Relaxed point defects in Na3Pt4Ge4 (I-43m)

Each is one defect in a periodic cell, named by the atoms that it adds and removes. Nearby atoms may have rearranged, and its site needn't be the most stable one. Unless it was free, the lattice is the bulk crystal's, which may come from another functional.

One interstitial H atom (Ge4HNa3Pt4), relaxed in r2SCAN with the lattice free:
12
Lattice="3.8365 3.779 -3.9527 3.7557 3.7453 3.8388 3.817 -3.8403 3.8726" pbc="T T T"
Na 3.895 3.725 -0.11
H 6.106 4.818 0.548
Pt 6.425 6.348 0.902
Pt 8.594 0.905 0.99
Ge 6.145 1.306 1.333
Ge 5.116 -2.448 2.502
Pt 4.805 2.645 2.738
Pt 10.257 4.723 2.685
Na 3.971 -0.091 3.705
Na 7.531 3.656 3.663
Ge 5.144 2.299 5.213
Ge 6.168 -1.467 6.177
